Relaxed structures: In0.75Ga0.25As/In0.75Al0.25As on InP(001)

Each layer is strained to the substrate's lattice, and an alloy is one quasirandom cell.

A superlattice of the two layers (Al5As48Ga5In38), relaxed in r2SCAN:
96
Lattice="8.3226 0 0 0 8.3226 0 0 0 36.4512" pbc="T T T"
In 0.014 4.173 0.828
Ga 4.153 4.171 0.78
In 0.013 8.311 0.766
In 4.151 8.311 0.752
As 6.123 4.17 2.238
As 2.206 4.18 2.272
As 2.097 8.303 2.336
As 6.228 8.313 2.301
In 2.15 2.095 3.844
In 6.176 2.095 3.825
In 6.18 6.226 3.85
In 2.153 6.225 3.909
As 8.318 2.091 5.291
As 8.302 6.234 5.347
As 4.17 2.079 5.507
As 4.197 6.243 5.561
Ga 4.181 0.023 6.893
In 8.294 0.025 6.874
Ga 4.183 4.138 6.889
In 8.295 4.138 6.874
As 2.182 0.002 8.292
As 2.174 4.158 8.273
As 6.13 0.097 8.387
As 6.143 4.065 8.369
In 2.131 2.091 9.846
Ga 6.177 2.093 9.839
In 2.145 6.23 9.843
In 6.185 6.232 9.843
As 8.216 2.067 11.217
As 0.003 6.261 11.316
As 4.256 2.166 11.382
As 4.166 6.152 11.482
In 8.301 4.136 12.81
In 4.183 0.025 12.895
In 8.295 0.031 12.868
Ga 4.187 4.135 12.864
As 2.167 4.127 14.262
As 6.16 4.152 14.317
As 2.078 0.022 14.416
As 6.24 0.006 14.472
In 2.111 2.127 15.943
In 2.112 6.188 15.884
In 6.214 6.19 15.949
In 6.212 2.129 15.969
As 0.02 6.211 17.444
As 0.01 2.109 17.478
As 4.142 6.129 17.533
As 4.151 2.192 17.569
Al 4.151 4.172 19.008
In 0.013 8.31 18.995
In 4.149 8.311 18.979
In 0.013 4.172 19.062
As 2.208 4.18 20.5
As 6.117 4.171 20.465
As 6.227 8.314 20.529
As 2.096 8.304 20.566
In 2.149 2.096 22.075
In 6.177 2.097 22.054
In 2.151 6.225 22.137
In 6.181 6.226 22.078
As 8.317 2.092 23.523
As 8.302 6.235 23.577
As 4.171 2.081 23.741
As 4.196 6.243 23.792
Al 4.183 0.021 25.111
In 8.293 0.024 25.106
Al 4.184 4.141 25.108
In 8.294 4.141 25.107
As 2.188 0.003 26.512
As 2.18 4.16 26.495
As 6.125 0.104 26.61
As 6.136 4.059 26.594
In 2.137 2.091 28.072
Al 6.188 2.092 28.066
In 2.144 6.233 28.066
In 6.188 6.234 28.062
As 8.222 2.067 29.442
As 0.003 6.261 29.54
As 4.269 2.175 29.605
As 4.168 6.15 29.705
In 8.303 4.136 31.037
In 4.183 0.027 31.111
In 8.3 0.031 31.093
Al 4.184 4.137 31.088
As 2.169 4.13 32.485
As 6.156 4.152 32.536
As 2.083 0.022 32.64
As 6.239 0.007 32.693
In 2.113 6.187 34.109
In 2.111 2.13 34.166
In 6.215 2.132 34.191
In 6.217 6.189 34.17
As 0.011 2.109 35.7
As 0.021 6.213 35.665
As 4.153 2.188 35.788
As 4.146 6.132 35.754
